Relaxed point defects in Cu2CdGeTe2Se2 (C2)

Each is one defect in a periodic cell, named by the atoms that it adds and removes. Nearby atoms may have rearranged, and its site needn't be the most stable one. Unless it was free, the lattice is the bulk crystal's, which may come from another functional.

Cd in place of one Se atom (Cd7Cu12Ge6Se11Te12, charge -2), loosely relaxed in r2SCAN+rVV10:
48
Lattice="-3.7469 8.93 -5.3154 3.7469 8.93 5.3154 5.3412 0 -10.6174" pbc="T T T"
Cd 2.696 10.386 -13.454
Cu 2.838 5.946 -12.033
Cu 3.179 12.51 -11.844
Te 0.82 7.309 -11.285
Cd 5.309 8.792 -10.623
Te 3.04 10.37 -10.573
Cd 5.478 2.598 -10.367
Cd 5.334 14.792 -10.383
Te 3.328 4.539 -9.954
Cu 1.286 8.878 -9.36
Se 5.936 7.433 -8.45
Se -0.428 10.325 -8.488
Se 6.01 13.268 -8.397
Ge 3.908 11.866 -8.129
Ge 3.944 6.119 -7.99
Ge 4.055 0.173 -7.902
Se 1.991 7.484 -7.498
Se 1.937 13.302 -7.449
Cu 0.23 6.016 -6.764
Cu 0.08 11.964 -6.835
Cu 6.603 8.945 -6.698
Te 4.713 4.604 -5.985
Te -1.659 7.573 -5.995
Te 4.829 10.602 -5.912
Cd 2.633 2.774 -5.346
Cd 2.785 8.848 -5.334
Cd 2.487 14.597 -5.257
Te 0.563 4.585 -4.674
Te 0.685 10.667 -4.704
Te 6.935 7.552 -4.584
Cu -0.801 8.832 -4.002
Cu 5.118 5.929 -3.836
Cu 5.206 11.965 -3.802
Se 3.293 7.367 -3.206
Se 3.352 13.321 -3.108
Ge 1.28 0.163 -2.665
Ge 1.315 6.08 -2.678
Ge 1.359 12.067 -2.587
Se -0.692 7.366 -2.17
Se -0.442 13.65 -2.189
Se 5.678 10.302 -2.123
Cu 3.872 8.906 -1.488
Te 1.996 4.59 -0.692
Te 2.086 10.514 -0.618
Te 4.246 7.599 0.652
Cu 2.355 6.047 1.337
Cu 2.489 11.908 1.475
Se 3.067 10.379 3.231

Cd in place of one Se atom (Cd7Cu12Ge6Se11Te12, charge -4), loosely relaxed in r2SCAN+rVV10:
48
Lattice="-3.7469 8.93 -5.3154 3.7469 8.93 5.3154 5.3412 0 -10.6174" pbc="T T T"
Cd 2.489 10.198 -13.313
Cu 2.658 6.037 -11.964
Cu 3.152 12.411 -11.968
Te 0.588 7.238 -11.153
Cd 5.048 8.778 -10.731
Te 2.801 10.434 -10.471
Cd 5.492 14.776 -10.353
Te 3.428 4.567 -9.995
Cu 1.186 8.768 -9.261
Se 5.945 7.456 -8.535
Se -0.456 10.312 -8.487
Se 6.098 13.283 -8.323
Ge 4.109 11.738 -8.144
Ge 3.983 6.124 -7.988
Ge 3.935 0.073 -7.799
Se 2.115 13.172 -7.514
Se 2.034 7.458 -7.425
Cu 0.225 11.902 -6.853
Cu 0.29 5.945 -6.716
Cu 6.666 8.885 -6.713
Te -1.584 7.56 -6.058
Te 4.751 4.603 -6.002
Te 4.949 10.568 -5.844
Cd 2.61 2.848 -5.308
Cd 2.954 8.748 -5.223
Cd 2.317 14.403 -5.223
Te 0.862 10.62 -4.715
Te 7.046 7.493 -4.592
Te 0.636 4.655 -4.537
Cu -1.028 9.146 -4.226
Cu 5.272 5.849 -3.834
Cu 5.327 11.991 -3.778
Se 3.484 7.277 -3.152
Se 3.392 13.269 -3.08
Ge 1.277 0.122 -2.685
Ge 1.403 11.992 -2.542
Ge 1.207 6.371 -2.447
Se -1.366 7.809 -2.323
Se 5.644 10.309 -2.063
Se -0.396 13.593 -2.128
Cu 3.814 8.908 -1.45
Te 2.155 4.496 -0.689
Te 1.992 10.444 -0.509
Cd 0.368 2.57 0.34
Te 4.197 7.546 0.658
Cu 2.331 5.947 1.368
Cu 2.58 11.915 1.517
Se 3.129 10.368 3.285

Cd in place of one Te atom (Cd7Cu12Ge6Se12Te11, charge -2), relaxed in r2SCAN+rVV10:
48
Lattice="-3.7469 8.93 -5.3154 3.7469 8.93 5.3154 5.3412 0 -10.6174" pbc="T T T"
Se 2.263 10.52 -13.794
Cu 2.791 5.984 -12.119
Cu 3.198 11.756 -12.054
Te 1.05 7.711 -11.43
Cd 5.315 2.961 -10.623
Te 3.208 4.673 -9.978
Te 3.151 10.576 -9.881
Cu 1.333 8.892 -9.168
Se 5.942 7.499 -8.768
Se -0.459 10.357 -8.516
Se 6.111 13.284 -8.508
Ge 4.151 6.03 -7.896
Ge 4.078 12.072 -7.923
Se 2.038 7.328 -7.493
Se 2.035 13.252 -7.225
Cu 6.522 8.822 -6.865
Cu 0.177 5.973 -6.719
Cu 0.122 11.842 -6.745
Te -1.616 7.622 -5.936
Te 4.882 10.548 -5.936
Cd 5.18 4.699 -5.773
Cd 2.712 8.829 -5.457
Cd 3.079 3.103 -5.345
Cd 2.815 14.913 -5.268
Te 6.696 7.06 -4.985
Te 0.655 4.553 -4.652
Te 0.613 10.542 -4.623
Cu -1.298 9.071 -3.83
Cu 5.224 11.931 -3.793
Cu 5.093 5.97 -3.379
Se 3.283 7.449 -3.203
Se 3.381 13.374 -3.176
Ge 7.631 9.115 -2.955
Ge 1.299 6.137 -2.687
Ge 1.37 12.128 -2.689
Ge 1.338 0.147 -2.648
Se -0.724 7.391 -2.206
Se -0.658 13.426 -2.15
Se 5.768 10.491 -1.986
Cu 3.991 8.985 -1.469
Te 2.135 4.636 -0.709
Te 2.128 10.601 -0.71
Cd -0.072 8.97 -0.182
Cd 0.075 14.775 0.044
Te 4.316 7.588 0.666
Cu 2.429 6.016 1.427
Cu 2.618 11.845 1.482
Se 3.072 10.284 3.251

Cd in place of one Te atom (Cd7Cu12Ge6Se12Te11, charge -4), loosely relaxed in r2SCAN+rVV10:
48
Lattice="-3.7469 8.93 -5.3154 3.7469 8.93 5.3154 5.3412 0 -10.6174" pbc="T T T"
Se 2.346 10.28 -13.846
Cu 2.801 5.9 -12.101
Cu 2.824 11.502 -11.936
Te 1.064 7.647 -11.422
Cd 5.163 14.75 -10.704
Te 3.376 4.622 -9.979
Te 3.086 10.441 -9.732
Cu 1.227 8.755 -9.114
Se 5.892 7.623 -8.866
Se 6.035 13.337 -8.579
Se -0.487 10.316 -8.517
Ge 4.186 6.118 -7.925
Ge 4.032 12.102 -7.911
Se 2.057 7.316 -7.417
Se 1.996 13.279 -7.217
Cu 6.535 8.858 -6.937
Cu 0.232 5.85 -6.742
Cu 0.166 11.742 -6.713
Te -1.671 7.429 -6.014
Te 4.892 10.545 -5.959
Cd 5.262 4.787 -5.907
Cd 2.662 8.896 -5.401
Cd 3.192 3.191 -5.308
Cd 2.841 14.866 -5.181
Te 6.541 7.226 -4.911
Te 0.653 4.493 -4.616
Te 0.625 10.568 -4.525
Cu -1.188 8.86 -3.959
Cu 5.464 11.786 -3.796
Cu 4.983 5.874 -3.478
Se 3.68 13.307 -3.275
Se 3.275 7.469 -3.159
Ge 7.584 9.107 -2.899
Ge 1.311 6.117 -2.681
Ge 1.329 12.562 -2.702
Ge 1.314 0.093 -2.648
Se -0.716 7.34 -2.183
Se -1.375 13.398 -2.004
Se 5.775 10.486 -1.84
Cu 3.934 8.982 -1.364
Te 2.089 10.715 -0.785
Te 2.212 4.615 -0.722
Cd -0.09 9.128 -0.324
Cd 0.138 2.894 0.058
Te 4.265 7.479 0.72
Cu 2.256 5.982 1.456
Cu 2.529 11.835 1.48
Se 3.098 10.31 3.267

Cd in place of one Ge atom (Cd7Cu12Ge5Se12Te12, charge -2), loosely relaxed in r2SCAN+rVV10:
48
Lattice="-3.7469 8.93 -5.3154 3.7469 8.93 5.3154 5.3412 0 -10.6174" pbc="T T T"
Se 2.477 10.423 -13.823
Cu 2.932 11.939 -12.066
Cu 2.875 5.9 -12.008
Te 1.1 7.513 -11.18
Cd 5.206 8.837 -10.639
Cd 5.32 14.855 -10.606
Te 3.259 4.513 -9.917
Te 3.139 10.576 -9.912
Cu 1.402 8.885 -9.075
Se 5.965 7.353 -8.569
Se -0.417 10.366 -8.511
Se 6.001 13.361 -8.496
Cd 4.008 0.223 -7.96
Ge 4.008 6.057 -7.961
Ge 4.007 12.087 -7.961
Se 2.05 7.351 -7.354
Se 2.012 13.36 -7.429
Cu 0.186 5.943 -6.759
Cu 6.611 8.883 -6.846
Cu 0.214 11.898 -6.78
Te 4.758 4.514 -6.006
Te -1.597 7.599 -5.992
Te 4.877 10.576 -6.008
Cd 2.587 2.836 -5.37
Cd 2.806 8.838 -5.286
Cd 2.695 14.851 -5.317
Te 6.917 7.513 -4.741
Te 0.666 10.549 -4.661
Te 0.523 4.6 -4.616
Cu 5.14 5.901 -3.914
Cu -1.149 8.926 -3.863
Cu 5.091 11.937 -3.851
Se 3.355 7.342 -3.169
Se 3.288 13.372 -3.187
Ge 1.337 0.173 -2.655
Ge 1.336 6.11 -2.653
Ge 1.337 12.07 -2.654
Se -0.685 7.342 -2.14
Se 5.536 10.42 -2.097
Se -0.613 13.375 -2.118
Cu 3.817 8.924 -1.444
Te 2.149 4.6 -0.69
Te 2.005 10.548 -0.647
Cd 0.087 2.832 0.061
Te 4.269 7.597 0.684
Cu 2.484 5.944 1.453
Cu 2.456 11.899 1.472
Se 3.09 10.365 3.201

Ge in place of one Se atom (Cd6Cu12Ge7Se11Te12, charge -2), relaxed in r2SCAN+rVV10:
48
Lattice="-3.7469 8.93 -5.3154 3.7469 8.93 5.3154 5.3412 0 -10.6174" pbc="T T T"
Ge 2.522 10.339 -13.689
Cu 2.841 5.963 -12.063
Cu 2.788 12.043 -12.138
Te 0.956 7.524 -11.32
Cd 5.26 8.845 -10.645
Cd 5.358 14.85 -10.55
Cd 5.367 2.727 -10.371
Te 3.158 10.63 -10.068
Te 3.224 4.596 -9.95
Cu 1.428 8.927 -9.243
Se 5.985 7.389 -8.519
Se -0.419 10.346 -8.536
Se 5.994 13.318 -8.468
Ge 4.175 0.295 -7.986
Ge 3.993 6.108 -7.977
Ge 3.986 12.009 -7.967
Se 2.019 7.421 -7.453
Se 1.976 13.301 -7.426
Cu 0.231 5.928 -6.843
Cu 6.667 8.887 -6.765
Cu 0.158 11.866 -6.772
Te -1.571 7.553 -6.051
Te 4.864 10.534 -5.973
Te 4.755 4.67 -5.932
Cd 2.657 2.87 -5.366
Cd 2.719 8.854 -5.312
Cd 2.624 14.768 -5.305
Te 0.538 4.608 -4.661
Te 6.982 7.602 -4.572
Te 0.557 10.521 -4.638
Cu -1.274 8.832 -3.895
Cu 5.167 5.999 -3.782
Cu 5.215 11.874 -3.818
Se 3.31 7.39 -3.173
Se 3.334 13.278 -3.214
Ge 1.316 0.175 -2.665
Ge 1.31 12.064 -2.661
Ge 1.346 6.064 -2.624
Se -0.653 7.343 -2.154
Se 5.748 10.299 -2.104
Se -0.63 13.402 -2.087
Cu 3.901 8.921 -1.443
Te 2.082 4.537 -0.662
Te 2.082 10.55 -0.677
Te 4.251 7.574 0.685
Cu 2.453 5.921 1.441
Cu 2.476 11.901 1.452
Se 3.097 10.385 3.2

Ge in place of one Se atom (Cd6Cu12Ge7Se11Te12, charge -1, atomic moments summing to 0.6 μB), relaxed in r2SCAN+rVV10:
48
Lattice="-3.7469 8.93 -5.3154 3.7469 8.93 5.3154 5.3412 0 -10.6174" pbc="T T T"
Ge 2.488 10.388 -13.721
Cu 2.819 5.969 -12.086
Cu 2.957 12.017 -12.063
Te 0.951 7.525 -11.328
Cd 5.295 8.841 -10.616
Cd 5.338 14.833 -10.545
Cd 5.348 2.744 -10.43
Te 3.22 4.609 -9.97
Te 3.185 10.583 -9.98
Cu 1.399 8.901 -9.237
Se 5.969 7.377 -8.493
Se -0.425 10.338 -8.518
Se 5.997 13.306 -8.48
Ge 4.15 0.256 -8.005
Ge 3.971 6.098 -7.983
Ge 3.986 12.039 -7.948
Se 1.991 7.402 -7.443
Se 1.973 13.307 -7.429
Cu 0.181 5.957 -6.771
Cu 6.635 8.905 -6.766
Cu 0.146 11.885 -6.781
Te 4.767 4.577 -6.002
Te -1.624 7.604 -5.978
Te 4.828 10.542 -5.974
Cd 2.63 2.837 -5.355
Cd 2.704 8.833 -5.315
Cd 2.612 14.771 -5.297
Te 0.538 4.595 -4.642
Te 6.96 7.584 -4.597
Te 0.593 10.577 -4.641
Cu 5.163 5.929 -3.855
Cu -1.147 8.908 -3.836
Cu 5.189 11.906 -3.842
Se 3.328 7.352 -3.2
Se 3.344 13.324 -3.18
Ge 1.303 0.177 -2.653
Ge 1.342 6.076 -2.642
Ge 1.349 12.073 -2.637
Se -0.656 7.35 -2.121
Se 5.759 10.313 -2.145
Se -0.598 13.425 -2.124
Cu 3.945 8.899 -1.481
Te 2.074 4.557 -0.683
Te 2.114 10.521 -0.683
Te 4.247 7.582 0.689
Cu 2.431 5.945 1.415
Cu 2.479 11.888 1.443
Se 3.074 10.38 3.197

Ge in place of one Te atom (Cd6Cu12Ge7Se12Te11, charge -2), relaxed in r2SCAN+rVV10:
48
Lattice="-3.7469 8.93 -5.3154 3.7469 8.93 5.3154 5.3412 0 -10.6174" pbc="T T T"
Se 2.294 10.36 -13.829
Cu 2.836 5.925 -12.068
Cu 2.608 11.957 -12.097
Te 1.056 7.606 -11.342
Cd 5.296 8.895 -10.656
Cd 5.343 2.914 -10.607
Cd 5.246 14.777 -10.649
Te 3.165 10.582 -9.956
Te 3.267 4.644 -9.891
Cu 1.396 8.913 -9.158
Se 5.95 7.403 -8.586
Se -0.439 10.36 -8.552
Se 6.008 13.327 -8.515
Ge 3.976 0.161 -8.065
Ge 4.004 12.057 -7.962
Ge 4.112 6.002 -7.758
Se 2.055 7.362 -7.456
Se 2 13.315 -7.397
Cu 0.238 5.926 -6.766
Cu 6.61 8.826 -6.773
Cu 0.178 11.85 -6.781
Te -1.645 7.51 -6.004
Te 4.848 10.543 -5.985
Ge 5.03 4.709 -5.917
Cd 3.043 3.117 -5.406
Cd 2.681 8.837 -5.36
Cd 2.72 14.805 -5.3
Te 0.617 4.556 -4.639
Te 6.793 7.435 -4.625
Te 0.56 10.542 -4.624
Cu 4.954 5.819 -3.875
Cu -1.263 8.888 -3.884
Cu 5.25 11.87 -3.83
Se 3.306 7.409 -3.164
Se 3.422 13.326 -3.214
Ge 1.348 0.152 -2.658
Ge 1.326 6.109 -2.668
Ge 1.325 12.166 -2.674
Se -0.679 7.361 -2.131
Se -0.808 13.276 -2.102
Se 5.778 10.387 -2.034
Cu 3.931 8.959 -1.411
Te 2.152 4.609 -0.687
Te 2.095 10.595 -0.692
Te 4.29 7.548 0.695
Cu 2.451 5.939 1.497
Cu 2.52 11.898 1.47
Se 3.079 10.324 3.215

Ge in place of one Te atom (Cd6Cu12Ge7Se12Te11, charge -1, atomic moments summing to 0.7 μB), relaxed in r2SCAN+rVV10:
48
Lattice="-3.7469 8.93 -5.3154 3.7469 8.93 5.3154 5.3412 0 -10.6174" pbc="T T T"
Se 2.238 10.421 -13.808
Cu 2.847 5.927 -12.076
Cu 2.744 11.938 -12.024
Te 1.062 7.595 -11.326
Cd 5.317 2.924 -10.647
Cd 5.303 14.796 -10.632
Te 3.244 4.636 -9.895
Te 3.166 10.561 -9.921
Cu 1.385 8.893 -9.13
Se 5.945 7.39 -8.571
Se -0.442 10.361 -8.561
Se 6.028 13.318 -8.518
Ge 3.978 0.168 -8.012
Ge 4.024 12.064 -7.958
Ge 4.105 5.979 -7.773
Se 2.042 7.321 -7.441
Se 1.996 13.289 -7.392
Cu 0.184 5.935 -6.755
Cu 6.59 8.852 -6.787
Cu 0.145 11.85 -6.781
Te -1.634 7.572 -5.984
Te 4.833 10.552 -5.984
Ge 5.005 4.68 -5.883
Cd 2.992 3.111 -5.411
Cd 2.664 8.851 -5.387
Cd 2.702 14.814 -5.304
Te 0.587 4.548 -4.648
Te 6.864 7.497 -4.637
Te 0.54 10.545 -4.629
Cu 5.086 5.858 -3.813
Cu -1.308 8.951 -3.848
Cu 5.214 11.883 -3.831
Se 3.309 7.376 -3.234
Se 3.375 13.325 -3.201
Ge 1.35 0.153 -2.675
Ge 1.315 6.103 -2.688
Ge 1.331 12.109 -2.675
Se -0.683 7.372 -2.146
Se 5.766 10.386 -2.057
Se -0.739 13.313 -2.108
Cu 3.961 8.91 -1.479
Te 2.133 4.616 -0.696
Te 2.127 10.554 -0.711
Cd -0.029 8.872 -0.042
Te 4.28 7.556 0.678
Cu 2.444 5.947 1.48
Cu 2.519 11.865 1.461
Se 3.081 10.311 3.207

Ge in place of one Cu atom (Cd6Cu11Ge7Se12Te12, charge +3), loosely relaxed in r2SCAN+rVV10:
48
Lattice="-3.7469 8.93 -5.3154 3.7469 8.93 5.3154 5.3412 0 -10.6174" pbc="T T T"
Se 2.247 10.401 -13.81
Cu 2.797 5.957 -12.109
Cu 2.948 11.894 -12.065
Te 1.05 7.582 -11.281
Cd 5.352 8.945 -10.518
Cd 5.254 14.737 -10.541
Te 3.195 4.613 -9.969
Te 3.173 10.564 -9.914
Cu 1.393 8.915 -9.15
Se 5.989 7.368 -8.504
Se -0.406 10.361 -8.511
Se 5.995 13.291 -8.487
Ge 4.009 6.095 -7.985
Ge 3.986 12.058 -7.942
Se 2.009 7.353 -7.456
Se 1.988 13.307 -7.388
Cu 6.544 8.895 -6.765
Cu 0.113 11.918 -6.807
Cu 0.271 5.882 -6.729
Te -1.646 7.507 -6.083
Te 4.831 4.563 -6.036
Te 4.801 10.576 -5.967
Cd 2.795 8.735 -5.367
Cd 2.69 2.911 -5.315
Cd 2.661 14.809 -5.308
Te 0.666 10.599 -4.674
Te 0.504 4.545 -4.598
Te 6.902 7.537 -4.645
Cu 5.145 5.844 -3.859
Ge -1.238 8.943 -3.896
Cu 5.138 11.928 -3.829
Se 3.385 7.353 -3.197
Se 3.32 13.348 -3.177
Ge 1.304 0.253 -2.713
Ge 1.415 6.078 -2.716
Ge 7.685 8.993 -2.645
Ge 1.36 12.111 -2.537
Se -0.662 7.363 -2.063
Se 5.789 10.375 -2.131
Se -0.649 13.359 -2.128
Cu 4.011 8.908 -1.488
Te 2.136 4.663 -0.655
Te 2.191 10.52 -0.669
Cd -0.005 2.975 -0.089
Te 4.289 7.592 0.693
Cu 2.49 5.982 1.486
Cu 2.451 11.832 1.501
Se 3.04 10.325 3.246

Ge in place of one Cu atom (Cd6Cu11Ge7Se12Te12, charge +2, atomic moments summing to 0.7 μB), relaxed in r2SCAN+rVV10:
48
Lattice="-3.7469 8.93 -5.3154 3.7469 8.93 5.3154 5.3412 0 -10.6174" pbc="T T T"
Se 2.071 10.562 -13.801
Cu 2.805 5.925 -12.102
Cu 2.9 11.933 -12.025
Te 1.072 7.601 -11.316
Cd 5.303 14.781 -10.582
Cd 5.363 8.897 -10.522
Te 3.15 4.617 -9.94
Te 3.195 10.551 -9.924
Cu 1.407 8.908 -9.164
Se 6.011 7.34 -8.493
Se -0.401 10.348 -8.541
Se 5.998 13.307 -8.508
Ge 3.928 0.143 -7.951
Ge 4.011 6.096 -7.972
Ge 4.006 12.055 -7.958
Se 2.024 7.369 -7.445
Se 2.032 13.328 -7.409
Cu 0.29 5.878 -6.756
Cu 6.561 8.885 -6.768
Cu 0.195 11.894 -6.848
Te -1.611 7.513 -6.114
Te 4.8 4.604 -5.983
Te 4.816 10.564 -5.982
Cd 2.67 2.909 -5.327
Cd 2.783 8.749 -5.334
Cd 2.689 14.822 -5.31
Te 0.676 10.596 -4.693
Te 0.51 4.563 -4.603
Te 6.947 7.575 -4.628
Cu 5.186 5.906 -3.837
Ge -1.317 8.96 -3.797
Cu 5.121 11.899 -3.834
Se 3.374 7.343 -3.18
Se 3.313 13.334 -3.185
Ge 1.317 0.219 -2.721
Ge 1.431 6.032 -2.667
Ge 1.34 12.09 -2.582
Se 5.725 10.364 -2.112
Se -0.661 13.344 -2.122
Se -0.576 7.24 -1.967
Cu 3.954 8.9 -1.469
Te 2.179 4.571 -0.658
Te 2.16 10.534 -0.672
Cd -0.069 3.007 -0.138
Te 4.284 7.572 0.677
Cu 2.494 5.94 1.459
Cu 2.456 11.852 1.487
Se 3.046 10.314 3.206

Ge in place of one Cd atom (Cd5Cu12Ge7Se12Te12, charge +2), relaxed in r2SCAN+rVV10:
48
Lattice="-3.7469 8.93 -5.3154 3.7469 8.93 5.3154 5.3412 0 -10.6174" pbc="T T T"
Se 2.243 10.43 -13.92
Cu 2.851 5.924 -12.073
Cu 2.886 11.903 -12.134
Te 1.073 7.601 -11.316
Te 3.301 4.524 -9.988
Te 3.187 10.55 -9.969
Cu 1.407 8.91 -9.159
Se 6.058 7.399 -8.505
Se -0.4 10.348 -8.492
Se 5.96 13.326 -8.489
Ge 3.965 0.138 -8.007
Ge 3.965 12.058 -7.974
Ge 4.091 6.115 -7.942
Se 2.047 7.324 -7.485
Se 1.978 13.337 -7.421
Cu 0.236 5.919 -6.77
Cu 6.641 8.956 -6.756
Cu 0.172 11.894 -6.739
Te 4.819 4.576 -5.986
Te -1.575 7.543 -5.974
Te 4.776 10.534 -6.01
Cd 2.676 2.875 -5.309
Cd 2.677 8.785 -5.311
Cd 2.675 14.809 -5.311
Te 0.527 4.571 -4.63
Te 6.928 7.546 -4.648
Te 0.576 10.534 -4.611
Cu -1.287 8.954 -3.866
Cu 5.174 11.893 -3.88
Cu 5.12 5.922 -3.847
Se 3.371 13.34 -3.199
Se 3.307 7.323 -3.136
Ge 1.262 6.117 -2.68
Ge 1.388 0.138 -2.611
Ge 1.387 12.057 -2.646
Se -0.705 7.401 -2.114
Se 5.755 10.349 -2.129
Se -0.612 13.321 -2.127
Cu 3.95 8.91 -1.465
Te 2.171 10.551 -0.652
Te 2.049 4.527 -0.631
Ge 0.006 2.896 -0.001
Cd 0.008 8.869 -0.001
Cd 0.006 14.794 -0.001
Te 4.278 7.602 0.696
Cu 2.503 5.921 1.457
Cu 2.454 11.902 1.515
Se 3.111 10.433 3.299

Cd in place of one Cu atom (Cd13Cu23Ge12Se24Te24, charge +1), relaxed in r2SCAN+rVV10:
96
Lattice="-1.0763 8.93 -10.6241 12.835 -5.9534 0.0133 -7.4938 -5.9534 -10.6307" pbc="T T T"
Cu 0.307 -0.023 -19.777
Cd -6.123 2.975 -19.773
Se 4.739 -1.381 -19.08
Se -1.487 1.429 -19.116
Ge 2.865 -2.847 -18.563
Ge -3.44 0.101 -18.594
Se 0.91 -1.552 -18.037
Se -5.438 1.291 -17.867
Cu -0.883 -3.002 -17.398
Cu -7.38 -0.08 -17.388
Te 3.733 -4.334 -16.602
Te -2.669 -1.381 -16.607
Cd 1.583 -0.063 -15.929
Cd -4.8 2.95 -15.847
Te -0.551 1.629 -15.252
Te -0.55 -4.338 -15.247
Te -6.989 -1.38 -15.232
Te 5.861 -1.36 -15.218
Cu -2.353 -0.002 -14.49
Cu 4.074 2.954 -14.453
Cu -2.36 5.936 -14.474
Cu 4.05 -2.998 -14.45
Se 2.245 -7.496 -13.815
Se -4.157 -4.522 -13.831
Se 2.253 -1.539 -13.82
Se -4.154 1.413 -13.792
Se 8.667 1.423 -13.812
Se 2.25 4.385 -13.845
Ge 6.676 -5.802 -13.273
Ge 0.268 -2.82 -13.288
Ge 6.684 0.152 -13.253
Ge 0.263 3.123 -13.273
Se -1.705 -1.518 -12.759
Se -1.742 4.386 -12.758
Se 4.693 -4.532 -12.728
Se 4.693 1.421 -12.728
Cu -3.539 -2.93 -12.163
Cu 2.876 -5.961 -12.091
Cu 2.88 -0.012 -12.084
Cu -3.545 2.964 -12.077
Te 1.097 -4.313 -11.315
Te -5.351 -1.351 -11.311
Te 7.485 -1.366 -11.289
Te 1.081 1.619 -11.305
Cd 5.281 -8.928 -10.705
Cd -0.983 -6.071 -10.652
Cd 5.329 -3.044 -10.614
Cd -1.078 -0.051 -10.627
Cd 5.336 2.903 -10.616
Cd -1.168 5.836 -10.618
Te -3.029 -4.22 -10.01
Te 3.156 -7.287 -9.929
Te 3.2 -1.347 -9.932
Te -3.225 1.614 -9.937
Te 9.581 1.621 -9.927
Te 3.182 4.585 -9.934
Cu 1.401 -2.98 -9.16
Cu 1.381 2.954 -9.154
Cu 7.798 -5.963 -9.148
Cu 7.788 -0.03 -9.133
Se 5.995 -4.521 -8.501
Se -0.402 -1.533 -8.513
Se 5.989 1.428 -8.5
Se -0.441 4.383 -8.522
Ge 4.009 -5.793 -7.964
Ge 4.005 0.152 -7.956
Ge -2.384 -2.773 -7.925
Ge 10.408 -2.844 -7.946
Se 8.431 -7.493 -7.418
Se 2.022 -4.518 -7.433
Se 8.43 -1.558 -7.41
Se 2.018 1.427 -7.422
Cu 0.226 -5.963 -6.773
Cu 6.608 -2.985 -6.771
Cu 0.204 -0.004 -6.782
Cu 6.635 -8.891 -6.691
Te 4.794 -7.293 -5.975
Te -1.58 -4.338 -6.002
Te 4.812 -1.357 -5.985
Te -1.603 1.612 -5.991
Cd 9.078 -6.013 -5.288
Cd 2.663 -3.04 -5.317
Cd 9.072 -0.077 -5.303
Cd 2.65 2.914 -5.319
Te 6.935 -4.333 -4.624
Te 0.512 -1.357 -4.648
Cu 11.527 -2.999 -3.828
Cu 5.141 -0.019 -3.839
Ge 7.763 -2.837 -2.659
Ge 1.32 0.183 -2.712
Se 12.155 -4.548 -2.109
Se 5.778 -1.56 -2.116
Cu 10.34 -5.969 -1.456
Cu 4.015 -3.059 -1.492
Te 2.086 -1.495 -0.853
Te 8.549 -4.334 -0.672
